Relaxed structures: amorphous Si56La36Ti8 oxide

A learned potential made each cell by melting and quenching, and DFT then relaxed it at 0 K.

A cell of the glass, with its volume free (La12O64Si20Ti3), relaxed in r2SCAN+rVV10:
99
Lattice="11.131 0 0 0 11.131 0 0 0 11.131" pbc="T T T"
Si 2.814 4.615 0.035
O 8.639 9.322 0.207
O 1.175 1.735 0.255
O 7.516 2.34 0.284
O 1.712 5.655 0.521
O 4.344 1.343 0.744
O 3.866 8.079 0.693
O 2.09 10.103 0.93
O 3.37 3.643 1.201
O 9.465 0.377 1.349
O 6.039 4.945 1.25
La 5.976 8.572 1.313
Si 9.241 9.896 1.668
Si 3.757 2.275 1.949
O 8.53 4.327 2.083
La 0.757 0.272 2.192
La 7.107 0.963 2.188
Ti 1.332 6.239 2.287
O 10.571 9.301 2.303
Si 7.186 5.194 2.411
O 5.07 10.634 2.394
O 10.768 2.959 2.629
O 7.3 6.774 2.61
O 7.898 9.772 2.63
O 5.144 2.49 2.827
O 2.635 1.721 2.933
O 10.858 6.019 3.096
O 2.098 7.632 3.091
Si 9.349 3.418 3.238
O 2.322 5.047 3.151
O 5.262 8.343 3.6
O 8.4 2.203 3.697
O 6.474 4.492 3.729
La 4.132 6.309 4.002
Ti 4.588 9.967 3.974
Si 5.513 3.283 4.222
O 9.345 4.492 4.546
La 1.695 3.303 4.577
O 0.078 11.03 4.65
Si 10.389 5.791 4.653
La 7.7 8.287 4.748
O 2.999 9.954 4.832
O 4.221 3.896 4.916
La 0.964 8.674 4.909
O 6.053 10.601 5.016
O 9.78 7.212 5.109
O 6.202 2.14 5.159
O 6.172 6.593 5.455
O 0.483 5.261 5.563
O 2.913 6.987 5.746
O 10.921 2.42 5.79
Si 6.039 0.741 6.011
Si 0.043 0.801 6.016
La 8.671 3.072 6.652
O 8.313 9.421 6.682
O 1.416 0.543 6.783
O 2.437 3.414 6.827
O 6.584 4.244 6.842
Si 6.156 5.794 6.836
O 7.373 0.771 6.941
O 4.705 0.872 6.878
O 9.861 0.486 6.962
Si 3.525 6.989 7.244
O 4.587 5.714 7.387
O 1.159 8.707 7.377
Si 8.546 10.802 7.404
O 4.169 8.376 7.645
La 3.015 10.396 7.595
La 4.405 3.171 7.667
O 9.534 5.053 7.808
La 0.795 4.426 7.87
O 6.966 6.704 7.886
O 2.314 6.504 8.277
Si 1.253 7.734 8.664
O 11.054 6.871 8.935
O 0.412 2.299 9.021
O 8.368 2.667 8.996
O 8.549 10.846 9.057
Si 9.794 5.843 9.219
Si 7.216 7.283 9.331
O 3.075 1.279 9.369
O 5.804 1.748 9.359
O 6.959 8.86 9.422
O 6.332 4.174 9.831
O 8.664 6.815 9.813
Si 1.739 2.086 9.917
Si 7.055 2.678 9.911
O 2.354 3.675 9.896
O 1.859 8.552 9.924
O 3.972 10.053 10.135
Si 7.732 10.057 10.193
O 10.316 4.741 10.26
Ti 4.725 0.558 10.363
O 6.229 6.739 10.511
O 4.12 5.342 10.554
Si 5.684 5.251 10.844
La 10.003 2.656 11.047
O 6.523 10.832 10.99
Si 2.892 9.133 11.09

A cell of the glass, with its volume free (La14O67Si20Ti3), relaxed in r2SCAN+rVV10:
104
Lattice="11.2842 0 0 0 11.2842 0 0 0 11.2842" pbc="T T T"
O 0.557 0.471 0.034
O 4.816 8.796 0.129
La 6.1 6.522 0.286
O 3.717 2.71 0.495
La 7.212 9.777 0.621
O 2.845 10.585 0.604
La 8.419 1.948 0.792
O 6.409 3.272 0.881
O 0.422 9.618 0.941
O 2.189 5.615 1.001
O 10.399 6.253 1.012
O 6.516 0.601 1.077
Si 3.846 9.418 1.287
Si 1.392 11.019 1.339
O 9.896 3.602 1.586
O 1.931 1.358 1.845
O 2.935 8.286 1.934
Si 3.273 2.245 2.012
O 4.68 5.277 1.969
O 7.63 7.766 1.989
Si 9.958 5.09 2.133
La 0.786 7.761 2.178
Si 3.12 5.194 2.255
O 4.832 10.16 2.311
O 2.685 3.652 2.691
O 9.816 1.102 2.802
Ti 5.984 0.233 2.888
O 4.532 1.787 2.866
O 8.583 5.528 2.936
O 1.282 10.515 2.982
O 11.261 5.093 3.149
O 7.417 10.435 3.08
O 7.324 1.867 3.287
Si 8.439 7.2 3.281
La 0.312 2.621 3.428
O 2.678 6.119 3.543
O 10.026 7.587 3.522
La 5.867 3.767 3.596
Si 8.721 1.355 3.961
O 1.919 1.22 4.645
O 9.38 2.78 4.647
Si 1.313 11.008 4.567
O 7.662 7.427 4.692
O 5.519 11.216 4.759
O 5.103 5.821 4.863
Si 3.604 6.334 4.908
O 8.568 0.439 5.257
La 11.097 5.941 5.302
O 11.188 10.904 5.299
O 3.463 7.849 5.409
La 7.229 9.806 5.354
O 4.292 3.2 5.452
O 7.106 3.87 5.525
O 2.372 10.096 5.476
O 0.503 3.524 5.699
Si 8.639 3.585 5.862
O 2.743 5.391 5.98
O 0.828 7.902 6.038
La 4.004 0.881 6.115
O 9.238 5.06 6.126
Si 2.278 8.63 6.22
Si 3.619 4.121 6.554
La 6.997 6.107 6.67
La 10.092 0.372 7.126
O 8.887 2.663 7.22
Si 0.91 3.216 7.219
O 6.331 8.45 7.339
O 2.564 3.181 7.407
O 5.86 1.174 7.471
O 8.407 10.262 7.591
O 4.637 4.74 7.678
O 8.955 7.55 7.752
O 2.514 8.626 7.806
O 0.531 1.882 8.038
O 0.248 4.522 8.027
O 3.364 0.014 8.437
O 7.434 4.527 8.405
Ti 7.812 8.754 8.424
La 0.135 7.967 8.529
Si 8.251 3.214 8.662
Si 6.196 1.019 9.013
La 4.591 9.15 9.042
O 11.111 10.206 9.052
Si 4.363 5.261 9.197
O 7.588 1.908 9.408
O 4.837 6.756 9.385
Si 10.771 4.498 9.482
O 9.597 3.397 9.638
O 2.834 4.97 9.647
O 10.209 6.01 9.618
O 6.28 10.794 9.559
La 2.342 1.276 9.735
O 5.102 1.868 9.959
O 7.08 8.282 10.042
O 5.193 4.434 10.325
O 1.304 7.031 10.326
O 0.627 4.333 10.627
Si 1.75 5.555 10.71
O 9.846 8.318 10.696
Ti 10.625 10.277 10.807
Si 9.521 6.732 10.952
Si 5.223 3.006 11.132
O 8.162 5.948 11.137
O 9.093 11.084 11.139

A cell of the glass, with its volume free (La12O64Si20Ti3), relaxed in r2SCAN+rVV10:
99
Lattice="11.345 0 0 0 11.345 0 0 0 11.345" pbc="T T T"
O 6.711 8.676 -0.001
O 0.32 2.58 0.166
Si 8.248 8.046 0.282
O 0.054 11.332 0.288
La 7.371 11.077 0.452
O 9.195 1.588 0.696
O 7.796 4.198 0.814
O 3.96 5.147 0.835
O 9.003 9.34 0.858
La 2.255 1.331 0.973
O 4.581 10.817 0.986
O 10.178 5.423 1.229
O 7.953 6.85 1.332
Si 8.591 5.372 1.546
O 1.541 4.608 1.619
O 2.196 10.226 1.831
Si 3.103 4.467 2.049
O 7.072 1.321 2.123
Si 3.745 10.035 2.249
O 3.61 2.971 2.434
O 4.173 8.515 2.401
La 11.245 10.087 2.385
Ti 8.81 1.686 2.8
O 0.917 0.961 2.862
O 9.409 0.113 3.037
O 8.63 5.163 3.205
O 10.379 2.804 3.261
La 11.319 5.198 3.326
O 10.979 7.769 3.412
O 3.173 5.312 3.469
O 4.209 11.063 3.471
La 5.432 1.91 3.64
Si 0.373 2.052 3.884
O 1.354 3.33 4.18
La 4.598 7.229 4.221
O 6.184 5.452 4.328
O 7.989 2.297 4.511
Si 7.761 5.612 4.504
O 6.069 9.153 4.474
O 8.307 7.031 5.033
Si 0.043 7.889 4.974
O 1.055 9.174 5.045
Ti 2.977 4.173 5.091
Ti 5.009 10.296 5.146
O 0.04 1.165 5.218
O 4.487 3.303 5.411
O 0.61 6.419 5.417
O 3.528 9.102 5.4
O 5.669 0.645 5.541
O 8.108 4.622 5.755
Si 8.384 3.011 5.927
O 3.555 5.638 6.061
O 10.248 8.352 6.054
Si 2.173 9.387 6.247
O 9.957 2.948 6.383
Si 8.803 7.756 6.405
O 1.93 3.739 6.612
O 5.759 7.127 6.63
Si 10.817 1.577 6.657
O 7.776 8.919 6.831
La 5.657 4.802 6.878
O 7.387 2.674 7.149
O 5.383 9.871 7.096
O 2.061 10.729 7.104
O 9.717 0.548 7.265
Si 6.251 8.517 7.288
O 1.948 8.253 7.417
O 0.704 1.703 7.713
La 1.623 6.018 7.671
O 8.859 6.704 7.655
La 6.156 0.705 7.831
Si 1.83 2.844 7.958
O 3.349 2.336 8.363
Si 9.574 0.146 8.851
O 6.347 8.258 8.881
O 1.303 3.92 9.021
Si 9.513 6.451 9.13
O 11.119 6.642 9.114
La 1.302 9.893 9.131
O 10.428 10.185 9.118
O 5.813 2.787 9.218
O 8.025 0.222 9.343
O 4.125 4.661 9.412
Si 4.244 3.007 9.609
O 9.238 4.903 9.581
O 10.157 1.47 9.698
O 5.564 0.02 10.081
La 8.034 3.117 10.195
O 8.833 7.436 10.248
O 2.386 6.343 10.292
Si 5.58 8.167 10.268
O 4.247 9.089 10.324
O 2.802 11.232 10.351
O 5.149 6.662 10.548
Si 3.822 5.737 10.666
Si 4.261 10.687 10.708
La 0.423 4.909 10.893
O 3.732 2.553 11.018
Si 10.646 1.365 11.282

A cell of the glass, with its volume free (La14O65Si20Ti2), relaxed in r2SCAN+rVV10:
101
Lattice="11.1181 0 0 0 11.1181 0 0 0 11.1181" pbc="T T T"
Si 4.039 7.906 0.046
O 0.186 8.624 0.049
O 8.634 0.448 0.38
O 9.738 4.222 0.6
O 2.222 1.85 0.725
O 6.442 5.537 0.745
O 5.64 0.225 1.014
Si 9.972 0.941 1.141
La 7.397 7.699 1.227
O 3.14 4.255 1.436
La 7.123 3.491 1.542
O 4.068 8.462 1.548
Si 11.055 9.171 1.646
O 10.789 10.8 1.721
La 0.713 3.546 1.827
La 3.168 10.744 2.071
O 9.816 2.073 2.261
O 0.706 5.978 2.304
O 9.725 8.558 2.307
O 1.369 9.028 2.369
Si 6.41 0.142 2.52
O 7.293 9.913 2.672
O 7.288 1.457 2.838
O 9.042 6.099 2.769
Si 3.798 4.305 2.949
O 4.965 3.192 2.971
O 4.282 5.797 3.227
Si 10.578 5.957 3.306
O 5.078 0.104 3.43
La 2.686 7.328 3.45
O 7.033 7.296 3.578
O 2.45 0.957 3.799
O 2.478 3.88 3.83
O 7.44 4.37 3.81
Si 7.818 5.919 3.891
O 10.568 4.48 4.014
O 10.833 7.179 4.398
La 8.6 9.054 4.411
O 3.43 9.365 4.404
La 8.892 2.426 4.458
O 0.09 1.905 4.801
La 4.612 1.871 4.88
Si 1.474 1.139 5.048
O 8.415 6.25 5.414
O 6.791 1.573 5.654
O 8.989 0.231 5.824
La 1.018 4.095 5.82
O 3.088 5.918 5.829
O 1.201 10.817 5.806
O 1.584 8.17 5.905
Si 0.064 7.568 5.951
Ti 2.851 9.789 5.987
O 5.922 5.844 6.051
O 2.231 2.062 6.189
O 10.026 8.548 6.489
O 4.471 3.717 6.641
Si 4.461 5.318 6.553
Si 7.448 5.766 6.643
Si 7.6 0.603 6.655
O 0.384 6.261 6.834
O 3.92 11.095 6.758
O 7.761 4.177 6.931
O 6.899 10.341 7.074
O 10.111 2.964 7.213
O 3.509 8.551 7.336
Ti 2.521 7.021 7.366
La 10.832 0.462 7.587
O 8.024 1.659 7.904
Si 8.66 3.182 7.887
O 7.633 6.679 7.943
O 4.181 6.08 7.986
O 1.711 4.2 8.114
La 3.407 2.383 8.362
La 5.148 9.818 8.446
O 0.762 9.4 8.721
O 1.706 6.71 8.998
La 9.668 7.956 8.95
O 9.384 10.564 9.02
O 1.433 1.396 9.12
Si 1.113 5.205 9.204
O 8.519 3.89 9.368
O 10.628 5.396 9.36
La 6.048 5.628 9.699
O 4.468 0.668 9.751
O 6.83 11.068 9.828
O 4.126 4.033 9.988
Si 1.38 9.277 10.188
Si 8.331 10.581 10.234
Si 9.386 4.934 10.349
O 2.916 8.705 10.271
O 5.464 8.028 10.365
O 8.582 6.34 10.475
O 8.275 9.017 10.61
Si 5.79 0.956 10.657
Si 1.332 1.154 10.714
O 1.607 4.667 10.682
O 6.291 2.452 10.776
O 1.647 10.692 10.963
O 10.901 1.579 11.063
Si 3.211 4.786 11.053
O 3.682 6.326 11.082

A cell of the glass, with its volume free (La12O64Si20Ti3), relaxed in r2SCAN+rVV10:
99
Lattice="11.2618 0 0 0 11.2618 0 0 0 11.2618" pbc="T T T"
La 6.801 3.564 0.035
O 2.308 2.861 0.082
O 4.339 7.876 0.183
O 9.498 1.739 0.291
O 8.121 10.609 0.492
Si 6.61 11.192 0.476
O 5.679 9.994 1.047
O 9.715 8.558 1.158
Ti 9.972 3.445 1.284
Si 4.443 9.005 1.325
O 6.512 1.271 1.355
O 0.11 4.65 1.371
Si 4.299 5.141 1.369
O 1.864 0.725 1.502
O 3.039 9.753 1.501
La 10.066 0.123 1.826
O 8.354 3.884 1.788
O 2.824 5.771 1.786
O 0.668 7.302 2.1
La 7.429 7.519 2.052
O 5.576 5.812 2.154
O 4.31 3.78 2.338
O 10.864 2.245 2.394
La 1.685 3.204 2.41
Si 10.462 7.974 2.468
Si 2.797 11.011 2.502
O 4.852 8.408 2.806
Si 1.848 6.516 2.875
O 4.065 0.529 3.039
O 9.395 7.054 3.198
O 10.884 9.367 3.252
O 7.306 9.272 3.577
O 8.641 0.685 3.733
O 1.935 10.433 3.738
La 6.159 1.062 3.791
Ti 5.067 4.814 3.827
O 2.749 7.445 3.831
O 1.23 5.372 3.866
Si 4.285 7.833 4.247
Si 0.562 9.977 4.448
O 5.313 6.564 4.554
O 11.084 0.185 4.69
O 6.104 3.601 4.682
O 3.532 4.665 4.719
O 1.508 3.061 4.945
Si 9.461 0.283 5.055
Si 1.966 4.585 5.139
Si 7.495 9.537 5.143
O 9.092 9.994 5.49
O 6.679 10.872 5.635
O 4.235 8.575 5.672
O 0.646 9.035 5.719
O 4.583 2.046 6.003
O 7.443 8.27 6.146
Si 5.714 3.242 6.299
O 9.419 1.177 6.37
O 2.536 0.324 6.458
O 1.79 5.342 6.551
La 0.444 1.891 6.759
O 6.991 2.496 6.827
O 10.828 3.959 6.901
Si 3.57 1.371 7.102
O 5.167 4.515 7.111
La 5.776 6.856 7.066
La 2.436 9.416 7.252
La 9.648 8.303 7.381
Si 0.447 5.12 7.547
O 2.699 2.499 7.844
O 11.065 6.572 7.825
La 7.622 0.678 7.873
O 4.52 0.525 8.202
O 0.284 10.384 8.18
O 7.631 6.848 8.445
O 4.36 6.84 8.882
O 8.704 9.905 8.927
O 1.081 4.606 8.956
O 10.367 1.308 9.081
La 3.421 4.407 9.155
O 2.943 8.993 9.405
O 8.03 2.417 9.5
Si 0.017 11.209 9.523
Si 4.834 1.049 9.735
O 5.103 2.616 9.711
O 9.587 7.543 9.923
Si 9.534 2.369 10.047
Si 8.001 6.927 10.005
Si 3.465 7.612 10.031
O 1.339 0.669 10.106
O 6.195 0.209 10.152
O 2.304 6.548 10.402
O 10.094 3.823 10.477
La 0.123 5.931 10.628
Ti 9.01 9.328 10.611
O 10.632 10.411 10.775
O 3.76 0.622 10.866
O 7.406 8.21 10.868
O 7.815 5.668 10.957
O 4.669 4.863 11.132
Si 2.317 1.272 11.219

A cell of the glass, with its volume free (La12O62Si19Ti3), relaxed in r2SCAN+rVV10:
96
Lattice="11.1935 0 0 0 11.1935 0 0 0 11.1935" pbc="T T T"
Si 3.213 6.742 0
Si 6.28 6.311 0.152
O 7.194 7.68 0.246
O 0.253 10.079 0.464
O 11.178 7.486 0.807
La 2.615 10.495 0.817
O 8.91 2.433 1.019
O 9.135 9.253 1.026
La 6.346 3.15 1.276
Si 10.685 8.91 1.294
O 10.239 4.813 1.383
Si 7.785 8.485 1.541
Si 5.318 9.91 1.459
O 6.204 5.687 1.605
O 3.072 6.172 1.551
O 6.877 9.812 1.808
O 4.746 0.217 1.885
Si 9.42 3.602 2.015
O 4.375 8.907 2.275
O 4.659 4.018 2.62
La 0.487 5.926 2.572
O 8.043 4.001 2.777
O 10.901 0.325 2.918
Si 3.736 5.311 2.881
O 8.05 7.646 2.886
O 10.937 8.913 2.929
O 10.515 2.954 3.101
O 2.068 10.135 3.22
Si 4.692 0.912 3.373
O 6.141 1.718 3.36
O 2.327 4.752 3.526
O 3.278 1.59 3.594
Si 0.539 10.24 3.578
Si 10.274 1.531 3.828
La 6.848 5.609 3.899
O 4.521 6.355 3.88
O 8.749 1.409 4.344
O 9.895 5.94 4.382
O 5.142 10.975 4.48
La 3.978 8.68 4.63
O 7.798 10.137 4.626
Ti 6.984 0.468 4.653
La 9.298 8.442 4.842
La 2.383 2.902 5.129
O 0.024 10.11 5.099
O 11.171 1.617 5.2
O 2.041 7.409 5.196
O 0.791 5.039 5.796
Si 10.391 5.575 5.87
O 7.642 6.82 5.885
O 6.9 4.038 6.015
O 4.404 2.943 6.066
O 6.749 1.432 6.296
Si 1.337 6.571 6.323
O 5.777 8.751 6.298
O 2.126 0.282 6.494
O 10.908 7.056 6.513
Ti 0.202 0.157 6.57
Si 5.902 2.868 6.564
La 9.094 2.365 6.66
O 9.521 4.686 6.863
Si 6.995 7.924 6.868
O 9.517 11.084 6.988
O 8.388 8.797 7.195
O 3.365 9.131 7.207
Si 2.335 10.267 7.572
O 0.146 1.737 7.677
O 0.747 9.847 7.691
O 2 6.304 7.786
Si 8.679 10.161 8.069
O 6.136 3.045 8.208
La 7.48 5.136 8.221
O 6.556 7.272 8.297
O 2.574 2.086 8.64
O 7.205 10.658 8.562
O 4.884 0.657 8.732
O 8.544 1.817 8.805
O 0.925 3.987 8.751
Si 0.988 2.382 8.938
La 5.079 9.217 8.914
Ti 6.706 1.343 9.042
Si 1.304 5.503 9.102
O 2.69 10.701 9.144
Si 3.471 0.998 9.444
O 11.149 6.304 9.395
O 9.616 9.908 9.35
La 0.325 8.451 9.635
O 0.365 1.763 10.271
O 2.436 5.613 10.273
O 6.864 5.134 10.395
La 9.597 0.778 10.814
O 6.749 1.449 10.752
O 4.8 6.8 10.758
O 2.547 8.183 10.848
O 3.378 1.209 11.005
O 4.935 9.855 11.088
